Relaxed structures from a DFT study of O on N's site at the threading mixed (a+c) dislocation in GaN (P63mc)

They can include metastable forms and reference structures, such as a clean host or a free molecule. Learned potentials proposed many of the starting structures, and made any amorphous part.

The defect in the dipole's cell (Ga336N335O, charge +1), relaxed in r2SCAN:
672
Lattice="19.2073 -19.3712 2.4399 18.9034 19.3712 -3.2153 0 0 10.3674" pbc="T T T"
N 16.955 11.994 -1.871
N 21.715 9.214 -1.775
N 20.17 11.984 -1.76
N 23.338 11.993 -1.793
N 15.473 14.844 -1.82
N 18.724 14.769 -1.663
Ga 13.68 10.155 -1.554
N 21.918 14.762 -1.639
Ga 28.047 7.47 -1.484
N 17.445 17.573 -1.451
Ga 26.453 10.167 -1.364
N 20.622 17.536 -1.436
Ga 16.897 10.114 -1.279
Ga 15.34 12.941 -1.325
Ga 24.922 7.424 -1.193
Ga 20.119 10.132 -1.15
Ga 23.304 10.158 -1.178
Ga 24.939 12.916 -1.184
Ga 26.634 4.716 -1.114
Ga 18.553 7.348 -1.142
Ga 21.765 7.388 -1.084
Ga 18.576 12.897 -1.132
Ga 21.776 12.906 -1.091
Ga 17.155 15.698 -1.007
Ga 20.343 4.613 -0.912
Ga 23.522 4.648 -0.935
Ga 20.359 15.671 -0.942
Ga 28.591 2.099 -0.805
Ga 35.311 0.986 -0.651
Ga 25.455 1.915 -0.691
Ga 19.081 18.452 -0.719
Ga 32.171 1.28 -0.641
Ga 19.142 1.824 -0.622
Ga 22.301 1.868 -0.63
Ga 30.295 -0.513 -0.5
Ga 24.217 -0.889 -0.324
Ga 27.35 -0.805 -0.344
N 7.073 4.639 -0.282
N 32.582 4.808 -0.342
Ga 12.847 0.539 -0.127
Ga 34.173 3.794 -0.106
N 10.349 4.573 -0.114
N 8.86 7.394 -0.065
Ga 26.214 -3.635 0.017
Ga 9.876 0.84 0.029
Ga 3.557 0.918 0.047
Ga 6.724 0.91 0.036
N 31.324 -4.398 0.128
N 10.524 10.205 0.096
Ga 29.492 -3.577 0.239
N 12.118 7.321 0.217
Ga 16.795 -3.792 0.319
Ga 5.438 3.693 0.261
Ga 8.649 3.662 0.329
N 29.58 4.81 0.337
N 13.714 4.406 0.4
N 13.724 10.176 0.418
Ga 7.208 6.466 0.452
N 27.998 7.469 0.459
Ga 11.924 3.573 0.555
Ga 10.427 6.409 0.638
N 15.331 7.28 0.588
N 26.412 10.182 0.581
N 15.375 12.966 0.643
Ga 31.277 -6.308 0.728
N 12.202 -4.761 0.729
N 16.919 10.121 0.687
Ga 15.402 -6.573 0.838
Ga 31.222 4.098 0.773
N 26.615 4.687 0.829
N 18.571 7.329 0.821
N 24.904 7.416 0.753
N 20.119 10.134 0.807
N 23.284 10.165 0.773
N 18.573 12.917 0.828
N 24.895 12.945 0.765
N 10.642 -7.425 0.89
N 17.135 4.503 0.928
Ga 29.622 6.623 0.945
N 21.768 7.374 0.871
Ga 12.082 9.199 0.864
N 21.751 12.928 0.863
N 33.476 -1.658 0.997
N 20.371 4.581 1.048
N 23.536 4.622 1.017
Ga 13.674 6.284 1.015
N 17.13 15.729 0.954
N 20.32 15.704 1.015
Ga 13.85 -9.246 1.083
N 28.638 2.018 1.141
Ga 28.024 9.28 1.078
Ga 13.699 12.045 1.069
N 7.551 -7.387 1.238
Ga 13.845 -4.051 1.189
Ga 33.119 -3.547 1.238
Ga 15.28 9.168 1.186
N 19.032 18.492 1.235
Ga 12.276 -6.571 1.339
N 9.222 -4.661 1.267
N 35.332 1.034 1.31
N 32.21 1.346 1.293
N 19.171 1.78 1.337
N 22.336 1.834 1.327
N 25.494 1.875 1.265
Ga 26.512 6.535 1.33
Ga 24.884 9.25 1.347
Ga 16.938 11.976 1.345
N 30.293 -0.552 1.413
N 16.013 1.633 1.353
Ga 28.214 3.85 1.448
Ga 16.957 6.398 1.403
Ga 18.515 9.197 1.402
Ga 23.341 11.992 1.441
Ga 15.458 14.791 1.387
Ga 10.691 -9.222 1.512
N 6.156 -4.608 1.494
Ga 20.196 6.45 1.549
Ga 23.379 6.481 1.524
Ga 21.721 9.225 1.455
Ga 20.16 11.976 1.466
N 11.197 -1.981 1.563
N 24.247 -0.925 1.631
N 27.374 -0.855 1.605
Ga 15.615 3.505 1.591
Ga 18.703 14.744 1.558
Ga 21.901 14.746 1.59
N 8.052 -1.848 1.681
N 14.762 -1.367 1.704
N 17.907 -1.057 1.723
N 21.086 -0.964 1.662
Ga 35.144 -0.85 1.733
Ga 18.817 3.652 1.745
Ga 25.146 3.737 1.687
Ga 9.161 -6.497 1.783
N 4.888 -1.833 1.756
N 12.831 0.57 1.803
Ga 22.004 3.699 1.77
N 34.147 3.872 1.823
Ga 17.424 17.536 1.774
Ga 20.596 17.512 1.791
Ga 10.827 -3.818 1.85
N 23.038 -3.711 1.943
Ga 32.112 -0.574 1.862
N 19.879 -3.747 2.021
N 26.245 -3.675 1.979
N 3.581 0.942 2.002
N 6.748 0.939 1.991
N 9.892 0.883 1.981
Ga 23.965 0.95 2.045
Ga 27.141 1.033 1.977
Ga 30.316 1.439 1.983
N 23.062 -14.726 2.122
Ga 7.762 -3.706 2.133
Ga 17.672 0.829 2.105
Ga 20.806 0.911 2.078
Ga 33.835 2.025 2.113
N 19.893 -14.72 2.191
N 21.628 -6.485 2.189
N 24.82 -6.46 2.169
N 29.507 -3.568 2.179
Ga 14.652 0.577 2.249
N 5.464 3.718 2.219
N 21.629 -11.979 2.271
N 24.826 -11.97 2.251
N 23.271 -9.225 2.261
N 26.488 -9.201 2.318
N 28.059 -6.405 2.318
N 16.774 -3.879 2.256
Ga 4.628 -3.692 2.251
Ga 29.031 -1.684 2.336
N 8.681 3.698 2.292
N 16.78 -14.648 2.391
N 18.478 -11.961 2.438
N 20.098 -9.242 2.362
N 18.479 -6.532 2.376
Ga 19.557 -1.882 2.44
Ga 22.717 -1.84 2.382
Ga 25.876 -1.794 2.372
Ga 12.875 -1.397 2.406
Ga 9.7 -1.002 2.384
Ga 6.515 -0.931 2.448
N 7.231 6.487 2.412
Ga 19.591 -18.45 2.518
Ga 16.392 -2.033 2.534
Ga 3.342 -0.925 2.484
N 11.958 3.596 2.514
N 16.944 -9.245 2.627
N 31.106 3.744 2.579
N 10.463 6.429 2.604
Ga 21.47 -15.685 2.722
N 31.343 -6.298 2.704
Ga 21.494 -4.621 2.689
Ga 24.669 -4.586 2.663
Ga 11.56 1.699 2.713
Ga 2.034 1.846 2.729
Ga 5.204 1.849 2.708
Ga 8.379 1.817 2.723
Ga 18.334 -15.672 2.839
N 15.344 -11.919 2.766
Ga 23.239 -7.372 2.843
N 15.343 -6.553 2.777
Ga 27.921 -4.507 2.786
N 12.118 9.195 2.836
Ga 20.064 -12.916 2.944
Ga 23.221 -12.909 2.852
Ga 21.699 -10.152 2.939
Ga 24.874 -10.128 2.91
Ga 26.441 -7.332 2.897
Ga 18.391 -4.677 2.861
Ga 7.096 4.612 2.94
Ga 32.695 4.705 2.919
N 29.567 6.514 2.879
Ga 28.084 -10.118 3.034
N 13.791 -9.23 3.024
Ga 20.092 -7.405 2.953
N 13.727 -3.775 3.008
N 13.736 6.296 2.993
N 27.979 9.233 3.019
N 13.719 12.061 3.043
Ga 18.557 -10.154 3.124
Ga 29.676 -7.281 3.136
Ga 10.357 4.529 3.099
Ga 16.944 -12.872 3.189
N 12.21 -11.885 3.232
Ga 16.973 -7.428 3.241
N 33.114 -3.53 3.196
Ga 8.849 7.376 3.152
N 15.31 9.169 3.158
N 12.214 -6.522 3.279
Ga 15.318 -4.714 3.333
N 26.461 6.487 3.273
N 24.857 9.23 3.294
Ga 10.489 10.186 3.308
N 16.957 11.991 3.312
Ga 31.368 -4.441 3.356
N 28.132 3.761 3.383
N 16.983 6.378 3.369
Ga 12.08 7.293 3.427
N 18.529 9.193 3.363
N 21.715 9.215 3.409
N 20.17 11.986 3.424
N 23.338 11.994 3.391
N 15.483 14.832 3.358
Ga 15.422 -10.124 3.461
N 10.639 -9.201 3.453
N 15.543 3.52 3.526
N 20.187 6.427 3.506
N 23.348 6.448 3.475
N 18.721 14.774 3.521
N 21.917 14.764 3.545
Ga 13.845 -12.772 3.629
N 25.086 3.683 3.635
Ga 13.756 4.415 3.638
Ga 29.761 4.719 3.598
Ga 13.68 10.154 3.628
Ga 13.842 -7.433 3.678
N 9.103 -6.461 3.726
N 35.096 -0.816 3.686
N 18.774 3.622 3.703
N 21.957 3.657 3.725
Ga 28.06 7.44 3.704
N 20.614 17.54 3.748
N 17.426 17.585 3.736
N 10.732 -3.737 3.786
N 32.092 -0.539 3.806
Ga 15.298 7.285 3.799
Ga 26.458 10.159 3.821
Ga 12.271 -10.09 3.888
N 27.068 0.971 3.936
N 30.228 1.314 3.904
Ga 16.898 10.112 3.905
Ga 15.344 12.933 3.86
Ga 12.349 -4.721 3.974
N 20.753 0.861 4.032
N 23.902 0.895 4
Ga 18.553 7.348 4.042
Ga 24.923 7.424 3.991
Ga 20.119 10.133 4.034
Ga 23.305 10.158 4.007
Ga 24.94 12.913 4
Ga 10.709 -7.408 4.135
N 7.696 -3.659 4.079
N 17.622 0.79 4.054
N 33.822 2.103 4.061
Ga 17.088 4.554 4.141
Ga 26.632 4.72 4.074
Ga 21.764 7.388 4.1
Ga 18.575 12.899 4.051
Ga 21.776 12.907 4.093
N 4.575 -3.654 4.203
Ga 33.457 -1.73 4.186
N 14.615 0.55 4.182
Ga 23.519 4.649 4.249
Ga 17.152 15.703 4.178
Ga 20.358 15.673 4.242
N 22.667 -1.892 4.337
N 25.832 -1.851 4.328
N 28.969 -1.77 4.298
N 12.821 -1.324 4.342
N 9.641 -0.951 4.344
Ga 20.341 4.613 4.272
N 19.507 -1.937 4.394
N 3.288 -0.884 4.439
N 6.455 -0.885 4.404
Ga 28.565 2.085 4.379
N 19.612 -18.419 4.475
Ga 7.577 -7.385 4.481
Ga 9.252 -4.687 4.511
N 16.389 -2.111 4.485
Ga 35.303 0.98 4.538
Ga 32.131 1.338 4.476
Ga 25.447 1.913 4.488
Ga 19.072 18.455 4.466
N 21.445 -4.662 4.641
N 24.643 -4.621 4.623
Ga 30.318 -0.529 4.619
Ga 15.986 1.711 4.575
Ga 19.141 1.824 4.561
Ga 22.298 1.867 4.553
N 21.488 -15.662 4.676
Ga 6.15 -4.623 4.73
N 11.495 1.783 4.671
N 1.979 1.885 4.684
N 5.156 1.888 4.664
N 8.337 1.865 4.68
N 18.34 -15.643 4.787
N 23.231 -12.892 4.806
N 23.22 -7.387 4.798
N 18.315 -4.736 4.805
N 27.917 -4.556 4.755
Ga 11.145 -2.069 4.797
Ga 27.354 -0.809 4.831
N 20.055 -12.901 4.893
N 21.684 -10.15 4.89
N 24.881 -10.124 4.868
N 20.047 -7.426 4.9
N 26.448 -7.346 4.861
Ga 8.021 -1.882 4.908
Ga 14.732 -1.283 4.942
Ga 17.884 -0.995 4.945
Ga 21.058 -0.925 4.889
Ga 24.217 -0.889 4.859
N 7.074 4.639 4.902
N 32.575 4.793 4.851
N 28.11 -10.115 5
Ga 4.861 -1.855 4.984
N 16.913 -12.855 5.129
N 18.52 -10.156 5.069
N 29.717 -7.292 5.11
Ga 12.847 0.539 5.057
Ga 34.182 3.815 5.063
N 10.349 4.573 5.07
N 8.86 7.394 5.119
Ga 18.079 -17.504 5.237
N 16.903 -7.462 5.184
Ga 23.01 -3.679 5.17
Ga 26.21 -3.638 5.2
Ga 9.876 0.841 5.213
Ga 3.556 0.917 5.231
Ga 6.724 0.911 5.22
N 15.201 -4.807 5.27
N 31.321 -4.399 5.306
Ga 19.863 -3.708 5.254
N 10.524 10.205 5.28
Ga 19.954 -14.754 5.426
Ga 23.102 -14.753 5.351
N 15.362 -10.15 5.401
Ga 21.625 -6.46 5.422
Ga 24.801 -6.435 5.395
Ga 29.478 -3.568 5.408
Ga 5.439 3.693 5.445
N 12.119 7.321 5.401
Ga 21.662 -11.989 5.504
Ga 24.838 -11.98 5.477
Ga 23.277 -9.216 5.49
Ga 26.474 -9.197 5.54
Ga 28.02 -6.389 5.538
Ga 16.793 -3.795 5.504
Ga 8.649 3.662 5.513
Ga 16.864 -14.699 5.627
N 13.775 -12.833 5.562
Ga 20.123 -9.233 5.599
N 13.766 -7.473 5.618
Ga 18.499 -6.503 5.617
N 13.714 4.406 5.583
N 29.705 4.677 5.556
Ga 7.208 6.466 5.636
N 28.029 7.425 5.642
N 13.724 10.174 5.601
Ga 18.532 -11.979 5.677
Ga 11.924 3.573 5.739
N 12.206 -10.135 5.826
Ga 10.427 6.409 5.821
N 15.332 7.279 5.772
N 26.424 10.166 5.765
N 15.375 12.967 5.828
Ga 16.99 -9.256 5.869
Ga 31.274 -6.308 5.907
N 12.2 -4.768 5.912
N 24.915 7.408 5.938
N 16.92 10.121 5.871
N 24.9 12.939 5.948
Ga 15.413 -11.957 6.014
Ga 15.399 -6.58 6.023
Ga 31.324 3.78 5.954
N 26.635 4.675 6.017
N 18.572 7.329 6.005
Ga 12.082 9.199 6.047
N 20.12 10.134 5.991
N 23.288 10.162 5.957
N 18.573 12.917 6.011
N 21.752 12.926 6.046
N 10.643 -7.436 6.074
N 17.135 4.503 6.111
Ga 29.662 6.533 6.09
N 21.772 7.373 6.055
N 17.13 15.73 6.138
N 33.466 -1.677 6.16
N 20.373 4.58 6.232
N 23.541 4.62 6.201
Ga 13.674 6.284 6.198
N 20.321 15.704 6.199
Ga 13.847 -9.26 6.268
N 31.959 1.914 6.33
N 28.615 1.971 6.337
Ga 28.038 9.249 6.253
Ga 13.701 12.041 6.254
N 7.552 -7.392 6.424
Ga 13.844 -4.058 6.372
Ga 33.114 -3.599 6.387
N 25.483 1.872 6.447
Ga 15.281 9.167 6.37
N 19.035 18.494 6.419
Ga 12.284 -11.924 6.476
Ga 12.275 -6.578 6.524
N 9.222 -4.665 6.451
N 35.251 1.051 6.507
N 16.012 1.633 6.537
N 19.17 1.78 6.52
N 22.332 1.834 6.51
Ga 26.527 6.524 6.513
Ga 24.89 9.244 6.53
Ga 16.939 11.976 6.53
N 30.332 -0.568 6.567
Ga 28.241 3.822 6.604
Ga 16.958 6.397 6.587
Ga 18.516 9.197 6.586
Ga 21.724 9.224 6.639
Ga 20.161 11.975 6.65
Ga 23.344 11.989 6.624
Ga 15.457 14.793 6.575
Ga 10.696 -9.236 6.697
N 6.156 -4.609 6.678
N 11.197 -1.983 6.747
Ga 20.198 6.45 6.733
Ga 23.384 6.479 6.707
Ga 18.704 14.743 6.742
N 21.087 -0.964 6.846
N 24.248 -0.925 6.815
N 27.375 -0.854 6.785
Ga 15.615 3.505 6.775
Ga 21.902 14.745 6.774
N 4.886 -1.832 6.94
N 8.051 -1.849 6.865
N 14.762 -1.366 6.888
N 17.906 -1.057 6.907
Ga 35.122 -0.843 6.922
Ga 18.818 3.652 6.929
Ga 25.153 3.735 6.868
Ga 9.163 -6.502 6.967
Ga 10.827 -3.821 7.034
N 12.83 0.569 6.987
Ga 22.007 3.7 6.954
N 34.123 3.919 7.021
Ga 17.433 17.535 6.959
Ga 20.599 17.512 6.975
N 23.038 -3.712 7.127
Ga 32.041 -0.914 7.132
Ga 30.262 1.31 7.143
N 18.02 -17.459 7.195
N 19.879 -3.748 7.205
N 26.243 -3.676 7.163
N 3.572 0.943 7.187
N 6.745 0.939 7.175
N 9.89 0.882 7.165
Ga 23.957 0.95 7.229
Ga 27.114 1.028 7.169
N 23.063 -14.726 7.306
Ga 7.763 -3.708 7.317
N 29.496 -3.55 7.345
Ga 17.671 0.829 7.289
Ga 20.804 0.911 7.262
Ga 33.749 2.076 7.277
N 19.897 -14.72 7.375
N 24.826 -11.97 7.435
N 23.272 -9.225 7.444
N 21.628 -6.485 7.373
N 24.82 -6.46 7.353
N 16.773 -3.879 7.44
Ga 4.628 -3.693 7.435
Ga 14.652 0.577 7.433
N 5.461 3.718 7.403
N 21.63 -11.979 7.455
N 20.098 -9.241 7.546
N 26.489 -9.199 7.502
N 28.061 -6.402 7.503
Ga 29.001 -1.689 7.527
N 8.68 3.698 7.476
N 16.794 -14.643 7.572
N 18.48 -11.959 7.621
N 18.478 -6.532 7.56
Ga 19.557 -1.882 7.623
Ga 22.716 -1.841 7.565
Ga 25.873 -1.798 7.555
Ga 12.876 -1.4 7.59
Ga 9.7 -1.003 7.568
Ga 6.514 -0.931 7.632
N 7.231 6.486 7.596
Ga 19.589 -18.452 7.702
Ga 16.392 -2.033 7.717
Ga 3.339 -0.924 7.668
N 11.957 3.596 7.698
N 16.942 -9.246 7.81
Ga 24.668 -4.587 7.847
O 31.1 4.018 7.846
N 10.463 6.429 7.788
Ga 21.472 -15.685 7.906
N 31.345 -6.3 7.886
Ga 21.494 -4.621 7.873
Ga 11.559 1.699 7.897
Ga 2.022 1.847 7.913
Ga 5.2 1.849 7.892
Ga 8.377 1.816 7.906
Ga 18.338 -15.674 8.019
Ga 23.222 -12.909 8.036
N 15.34 -11.924 7.953
Ga 23.239 -7.372 8.027
N 15.341 -6.554 7.961
Ga 18.391 -4.677 8.044
Ga 27.924 -4.503 7.969
N 29.56 6.569 8.033
N 12.118 9.195 8.02
Ga 20.064 -12.916 8.127
Ga 21.699 -10.152 8.123
Ga 24.875 -10.128 8.094
Ga 20.092 -7.405 8.137
Ga 26.442 -7.331 8.08
Ga 7.094 4.611 8.123
Ga 32.746 4.824 8.111
Ga 28.084 -10.118 8.218
N 13.787 -9.235 8.207
N 13.725 -3.776 8.19
N 13.736 6.296 8.176
N 27.975 9.25 8.196
N 13.72 12.061 8.226
Ga 18.557 -10.152 8.307
Ga 29.677 -7.281 8.321
Ga 10.356 4.529 8.282
Ga 8.849 7.376 8.335
N 15.31 9.169 8.342
Ga 16.945 -12.868 8.371
N 12.211 -11.896 8.411
Ga 16.972 -7.429 8.424
N 33.115 -3.529 8.357
N 12.212 -6.525 8.463
Ga 15.317 -4.714 8.516
N 28.149 3.756 8.543
N 26.466 6.486 8.459
N 18.528 9.194 8.547
N 24.858 9.23 8.477
Ga 10.489 10.187 8.492
Ga 15.418 -10.129 8.64
N 10.64 -9.209 8.636
Ga 31.395 -4.458 8.559
N 16.983 6.378 8.553
Ga 12.08 7.293 8.611
N 15.543 3.521 8.71
N 20.188 6.427 8.69
N 23.349 6.447 8.658
Ga 13.834 -12.807 8.791
N 25.091 3.681 8.816
Ga 13.757 4.415 8.822
Ga 29.664 4.842 8.796
Ga 13.84 -7.437 8.861
N 9.104 -6.464 8.909
N 35.104 -0.812 8.869
N 18.775 3.622 8.887
N 21.96 3.657 8.908
N 10.732 -3.738 8.969
N 32.086 -0.587 8.98
Ga 15.298 7.285 8.983
Ga 12.269 -10.105 9.07
N 27.087 0.982 9.126
N 30.284 1.349 9.086
Ga 12.348 -4.723 9.158
N 17.623 0.791 9.238
N 20.755 0.862 9.216
N 23.908 0.897 9.185
N 33.8 2.099 9.226
Ga 10.708 -7.415 9.318
N 7.697 -3.661 9.262
Ga 17.088 4.554 9.324
N 4.577 -3.656 9.386
Ga 33.493 -1.731 9.422
N 14.615 0.551 9.366
N 22.668 -1.891 9.52
N 25.833 -1.848 9.51
N 28.966 -1.752 9.472
N 12.822 -1.325 9.526
N 9.641 -0.952 9.527
N 19.507 -1.935 9.578
N 3.29 -0.885 9.623
N 6.456 -0.886 9.588
N 19.585 -18.415 9.661
Ga 7.582 -7.395 9.662
Ga 9.252 -4.69 9.694
N 16.39 -2.109 9.668
N 21.447 -4.661 9.825
N 24.646 -4.619 9.807
Ga 15.987 1.711 9.759
N 5.157 1.888 9.847
N 21.482 -15.662 9.86
Ga 6.152 -4.627 9.913
N 27.925 -4.55 9.94
N 11.495 1.782 9.855
N 1.98 1.886 9.867
N 8.337 1.864 9.863
N 18.325 -15.639 9.97
N 23.23 -12.893 9.99
N 23.222 -7.386 9.981
N 26.449 -7.345 10.044
N 18.317 -4.732 9.988
Ga 11.146 -2.07 9.98
N 20.054 -12.901 10.077
N 21.685 -10.15 10.074
N 24.881 -10.124 10.052
N 20.049 -7.424 10.084
Ga 8.022 -1.883 10.091
Ga 14.733 -1.282 10.125
Ga 17.885 -0.994 10.129
Ga 21.059 -0.924 10.073
N 28.11 -10.115 10.183
Ga 4.863 -1.856 10.168
N 16.914 -12.843 10.313
N 18.522 -10.152 10.252
N 29.718 -7.291 10.294
Ga 18.047 -17.497 10.421
N 16.906 -7.454 10.366
Ga 19.865 -3.706 10.438
Ga 23.012 -3.678 10.354
Ga 23.099 -14.753 10.535
N 15.202 -4.801 10.454
Ga 19.947 -14.754 10.609
N 15.368 -10.127 10.581
Ga 21.627 -6.459 10.605
Ga 24.802 -6.434 10.579
N 13.774 -12.768 10.735
Ga 21.662 -11.99 10.687
Ga 24.837 -11.98 10.66
Ga 23.278 -9.215 10.674
Ga 26.474 -9.196 10.724
Ga 28.022 -6.387 10.721
Ga 16.865 -14.685 10.818
Ga 20.126 -9.231 10.783
N 13.768 -7.462 10.801
Ga 18.502 -6.499 10.8
Ga 18.536 -11.974 10.861
N 12.206 -10.109 11.009
Ga 16.997 -9.245 11.052
Ga 15.424 -11.925 11.19
Ga 12.277 -11.888 11.658
N 18.021 -17.455 12.372
